Relaxed crystal structures

YBi7Ti6O24 (P1), relaxed in r2SCAN:
{"group": "P1", "cell": {"a": 5.434, "b": 5.376, "c": 16.879, "alpha": 89.97, "beta": 99.26, "gamma": 90.37}, "sites": [["Y", "1a", 0.0815, 0.0109, 0.1288], ["Bi", "1a", 0.585, 0.4917, 0.1348], ["Bi", "1a", 0.9283, 0.0136, 0.8671], ["Bi", "1a", 0.43, 0.4908, 0.8657], ["Bi", "1a", 0.1916, 0.0256, 0.4155], ["Bi", "1a", 0.6898, 0.48, 0.4152], ["Bi", "1a", 0.7841, 0.9864, 0.5694], ["Bi", "1a", 0.2826, 0.5202, 0.5697], ["Ti", "1a", 0.0565, 0.5085, 0.0091], ["Ti", "1a", 0.5548, -0.0105, 0.0097], ["Ti", "1a", 0.182, 0.5092, 0.2536], ["Ti", "1a", 0.6862, -0.0059, 0.253], ["Ti", "1a", 0.914, 0.5065, 0.7411], ["Ti", "1a", 0.4138, -0.0041, 0.741], ["O", "1a", 0.307, 0.1973, 0.0346], ["O", "1a", 0.8222, 0.2786, 0.0321], ["O", "1a", 0.3787, 0.6926, 0.9924], ["O", "1a", 0.8801, 0.7994, 0.9955], ["O", "1a", 0.5122, 0.2439, 0.4966], ["O", "1a", 0.0118, 0.2591, 0.4963], ["O", "1a", 0.0109, 0.7607, 0.4969], ["O", "1a", 0.5107, 0.7436, 0.4963], ["O", "1a", 0.1654, 0.5922, 0.1234], ["O", "1a", 0.666, 0.9195, 0.1233], ["O", "1a", 0.0399, 0.431, 0.8947], ["O", "1a", 0.5408, 0.067, 0.8954], ["O", "1a", 0.2515, 0.4336, 0.3591], ["O", "1a", 0.7471, 0.0693, 0.3581], ["O", "1a", 0.8644, 0.5427, 0.638], ["O", "1a", 0.3623, 0.9579, 0.638], ["O", "1a", 0.4029, 0.2054, 0.2155], ["O", "1a", 0.9129, 0.2789, 0.2188], ["O", "1a", 0.1829, 0.7603, 0.7785], ["O", "1a", 0.6816, 0.7393, 0.7775], ["O", "1a", 0.5074, 0.6905, 0.2529], ["O", "1a", 1.0024, 0.7997, 0.252], ["O", "1a", 0.2119, 0.2753, 0.7609], ["O", "1a", 0.7125, 0.2242, 0.7615]]}

YBi7Mo4O24 (P1), relaxed in r2SCAN:
{"group": "P1", "cell": {"a": 5.546, "b": 16.222, "c": 5.578, "alpha": 90.66, "beta": 90.57, "gamma": 89.91}, "sites": [["Y", "1a", 0.5205, 0.4249, 0.9537], ["Bi", "1a", 0.4823, 0.573, 0.4492], ["Bi", "1a", 0.0248, 0.5765, 0.9426], ["Bi", "1a", 0.9783, 0.4266, 0.4591], ["Bi", "1a", 0.4758, 0.077, 0.9887], ["Bi", "1a", 0.5255, 0.9215, 0.4679], ["Bi", "1a", 0.974, 0.9225, 0.9683], ["Bi", "1a", 0.019, 0.0772, 0.4864], ["Mo", "1a", 0.0071, 0.2542, -0.0014], ["Mo", "1a", 0.9929, 0.7501, 0.4866], ["Mo", "1a", 0.507, 0.7497, -0.013], ["Mo", "1a", 0.4902, 0.2525, 0.5], ["O", "1a", 0.093, 0.1518, 0.1062], ["O", "1a", 0.9259, 0.8578, 0.5864], ["O", "1a", 0.5702, 0.8577, 0.0889], ["O", "1a", 0.395, 0.155, 0.6294], ["O", "1a", 0.2665, 1.0023, 0.2702], ["O", "1a", 0.7341, 0.0015, 0.7604], ["O", "1a", 0.764, 0.0001, 0.2623], ["O", "1a", 0.2299, 1.0017, 0.7692], ["O", "1a", 0.2514, 0.4903, 0.2228], ["O", "1a", 0.7598, 0.5054, 0.7299], ["O", "1a", 0.7415, 0.5015, 0.2343], ["O", "1a", 0.256, 0.4972, 0.7264], ["O", "1a", 0.6776, 0.2169, 0.2687], ["O", "1a", 0.2994, 0.7725, 0.7559], ["O", "1a", 0.1965, 0.7714, 0.2558], ["O", "1a", 0.8275, 0.2223, 0.7541], ["O", "1a", 0.2257, 0.2845, 0.3463], ["O", "1a", 0.7757, 0.7293, 0.8302], ["O", "1a", 0.7216, 0.7287, 0.3291], ["O", "1a", 0.2702, 0.2975, 0.8683], ["O", "1a", 0.6019, 0.3536, 0.5929], ["O", "1a", 0.4213, 0.6437, 0.06], ["O", "1a", 0.0774, 0.6446, 0.5674], ["O", "1a", 0.8517, 0.3492, 0.0863]]}

YBi7Au4O18 (P1), relaxed in r2SCAN:
{"group": "P1", "cell": {"a": 8.734, "b": 8.598, "c": 6.075, "alpha": 89.22, "beta": 90.16, "gamma": 90.58}, "sites": [["Y", "1a", 0.927, 0.0863, 0.2102], ["Bi", "1a", 0.5873, 0.3986, 0.2178], ["Bi", "1a", 0.6157, 0.0926, 0.8041], ["Bi", "1a", 0.9096, 0.4118, 0.7833], ["Bi", "1a", 0.4271, 0.9069, 0.2975], ["Bi", "1a", 0.0899, 0.5989, 0.2884], ["Bi", "1a", 0.1052, 0.9138, 0.7104], ["Bi", "1a", 0.4084, 0.59, 0.7265], ["Au", "1a", 0.2532, 0.2478, 0.0726], ["Au", "1a", 0.2453, 0.2507, 0.5742], ["Au", "1a", 0.7611, 0.7585, 0.42], ["Au", "1a", 0.7498, 0.7472, 0.9174], ["O", "1a", 0.7518, 0.2381, 0.0452], ["O", "1a", 0.2543, 0.7468, 0.4904], ["O", "1a", 0.0406, 0.3289, 0.0876], ["O", "1a", 0.4663, 0.1696, 0.0956], ["O", "1a", 0.156, 0.036, 0.0569], ["O", "1a", 0.3547, 0.4577, 0.0903], ["O", "1a", 0.9719, 0.842, 0.3825], ["O", "1a", 0.5462, 0.6795, 0.4287], ["O", "1a", 0.86, 0.5487, 0.4287], ["O", "1a", 0.6725, 0.9728, 0.4022], ["O", "1a", 0.9518, 0.6389, 0.9144], ["O", "1a", 0.5502, 0.8592, 0.9204], ["O", "1a", 0.8424, 0.9593, 0.8984], ["O", "1a", 0.6521, 0.5354, 0.904], ["O", "1a", 0.0427, 0.137, 0.5537], ["O", "1a", 0.4464, 0.3619, 0.5888], ["O", "1a", 0.1453, 0.457, 0.6021], ["O", "1a", 0.3399, 0.0403, 0.5955]]}

YBi7Au8O24 (Pm), relaxed in r2SCAN:
{"group": "Pm", "cell": {"a": 8.01, "b": 5.596, "c": 13.069, "beta": 90.53}, "sites": [["Y", "1a", 0, 0, 0], ["Bi", "1a", 0.232, 0, 0.5011], ["Bi", "1a", 0.5125, 0, 0.0054], ["Bi", "1a", 0.7268, 0, 0.5074], ["Bi", "1b", 0.0225, 0.5, 0.6539], ["Bi", "1b", 0.2162, 0.5, 0.1498], ["Bi", "1b", 0.5177, 0.5, 0.6598], ["Bi", "1b", 0.7281, 0.5, 0.1599], ["Au", "1a", 0.3302, 0, 0.7514], ["Au", "1a", 0.4124, 0, 0.2506], ["Au", "1a", 0.8321, 0, 0.7555], ["Au", "1a", 0.9122, 0, 0.2488], ["Au", "1b", 0.3219, 0.5, 0.9092], ["Au", "1b", 0.4152, 0.5, 0.4102], ["Au", "1b", 0.8319, 0.5, 0.9139], ["Au", "1b", 0.9144, 0.5, 0.409], ["O", "2c", 0.0078, 0.2641, 0.508], ["O", "2c", 0.2223, 0.2613, 0.0029], ["O", "2c", 0.2426, 0.2418, 0.6529], ["O", "2c", 0.2923, 0.2476, 0.3323], ["O", "2c", 0.4493, 0.2521, 0.8315], ["O", "2c", 0.5037, 0.2378, 0.1529], ["O", "2c", 0.5065, 0.2592, 0.5084], ["O", "2c", 0.7411, 0.2364, 0.6557], ["O", "2c", 0.743, 0.2488, 0.0062], ["O", "2c", 0.7922, 0.2535, 0.3271], ["O", "2c", 0.9538, 0.2376, 0.8425], ["O", "2c", 0.9979, 0.2411, 0.1511]]}

Tl8YBi7O16 (P2), relaxed in r2SCAN:
{"group": "P2", "cell": {"a": 7.57, "b": 10.551, "c": 11.312, "beta": 129.84}, "sites": [["Y", "1a", 0, 0.0716, 0], ["Bi", "1b", 0, 0.0916, 0.5], ["Bi", "2e", -0.0022, 0.9017, 0.2507], ["Bi", "1c", 0.5, 0.5842, 0], ["Bi", "1d", 0.5, 0.5866, 0.5], ["Bi", "2e", 0.5013, 0.3977, 0.2516], ["Tl", "1a", 0, 0.6306, 0], ["Tl", "1b", 0, 0.6258, 0.5], ["Tl", "2e", 0.002, 0.3574, 0.2451], ["Tl", "1c", 0.5, 0.125, 0], ["Tl", "1d", 0.5, 0.1271, 0.5], ["Tl", "2e", 0.5022, 0.8607, 0.2506], ["O", "2e", 0.2363, 0.9743, 0.9885], ["O", "2e", 0.2248, 0.9802, 0.491], ["O", "2e", 0.2264, 0.0103, 0.2416], ["O", "2e", 0.225, 0.0139, 0.7377], ["O", "2e", 0.7257, 0.4761, 0.9876], ["O", "2e", 0.7267, 0.4742, 0.4913], ["O", "2e", 0.7293, 0.5033, 0.2391], ["O", "2e", 0.7237, 0.5108, 0.7395]]}

Rb8YBi7O16 (P2), no spin, relaxed in r2SCAN:
{"group": "P2", "cell": {"a": 8.048, "b": 8.436, "c": 12.051, "beta": 123.58}, "sites": [["Y", "1a", 0, 0.0699, 0], ["Bi", "1b", 0, 0.093, 0.5], ["Bi", "2e", 0.0062, 0.9051, 0.2486], ["Bi", "1c", 0.5, 0.5751, 0], ["Bi", "1d", 0.5, 0.5944, 0.5], ["Bi", "2e", 0.5033, 0.3921, 0.2554], ["Rb", "1a", 0, 0.6206, 0], ["Rb", "1b", 0, 0.6342, 0.5], ["Rb", "2e", 0.0007, 0.3648, 0.2556], ["Rb", "1c", 0.5, 0.1171, 0], ["Rb", "1d", 0.5, 0.1271, 0.5], ["Rb", "2e", 0.5034, 0.8578, 0.2476], ["O", "2e", 0.1848, 0.919, 0.9771], ["O", "2e", 0.1872, 0.9373, 0.4867], ["O", "2e", 0.1734, 0.0772, 0.224], ["O", "2e", 0.1796, 0.0555, 0.7316], ["O", "2e", 0.6837, 0.4163, 0.9801], ["O", "2e", 0.6831, 0.4364, 0.4828], ["O", "2e", 0.6811, 0.5491, 0.232], ["O", "2e", 0.6802, 0.5535, 0.7307]]}

YBi5Ti3MoO18 (P1), relaxed in r2SCAN:
{"group": "P1", "cell": {"a": 5.429, "b": 5.355, "c": 12.782, "alpha": 102.62, "beta": 89.64, "gamma": 90.85}, "sites": [["Y", "1a", 0.0079, 0.0122, -0.0087], ["Bi", "1a", 0.507, 0.5057, -0.0155], ["Bi", "1a", -0.0119, 0.2102, 0.4011], ["Bi", "1a", 0.5002, 0.6691, 0.3993], ["Bi", "1a", -0.0132, 0.8266, 0.607], ["Bi", "1a", 0.4771, 0.2798, 0.6086], ["Mo", "1a", 0.0489, 0.6015, 0.1694], ["Ti", "1a", 0.5337, 0.0897, 0.1653], ["Ti", "1a", 0.0481, 0.4245, 0.8261], ["Ti", "1a", 0.5528, 0.9187, 0.8274], ["O", "1a", 0.0972, 0.5963, 0.0036], ["O", "1a", 0.5968, 0.9295, 0.0053], ["O", "1a", 0.275, 0.2665, 0.1237], ["O", "1a", 0.8079, 0.3481, 0.1249], ["O", "1a", 0.2844, 0.1464, 0.8764], ["O", "1a", 0.7943, 0.2175, 0.8726], ["O", "1a", 0.3635, 0.7784, 0.1767], ["O", "1a", 0.8706, 0.8803, 0.1736], ["O", "1a", 0.3745, 0.6083, 0.8311], ["O", "1a", 0.8683, 0.7164, 0.8314], ["O", "1a", 0.0537, 0.5896, 0.3076], ["O", "1a", 0.5709, 0.2321, 0.3053], ["O", "1a", 0.0674, 0.2806, 0.6853], ["O", "1a", 0.5562, 0.9125, 0.6872], ["O", "1a", 0.2617, 0.4871, 0.4991], ["O", "1a", 0.7649, 0.5096, 0.4982], ["O", "1a", 0.2574, -0.0122, 0.5013], ["O", "1a", 0.7603, 0.008, 0.5021]]}
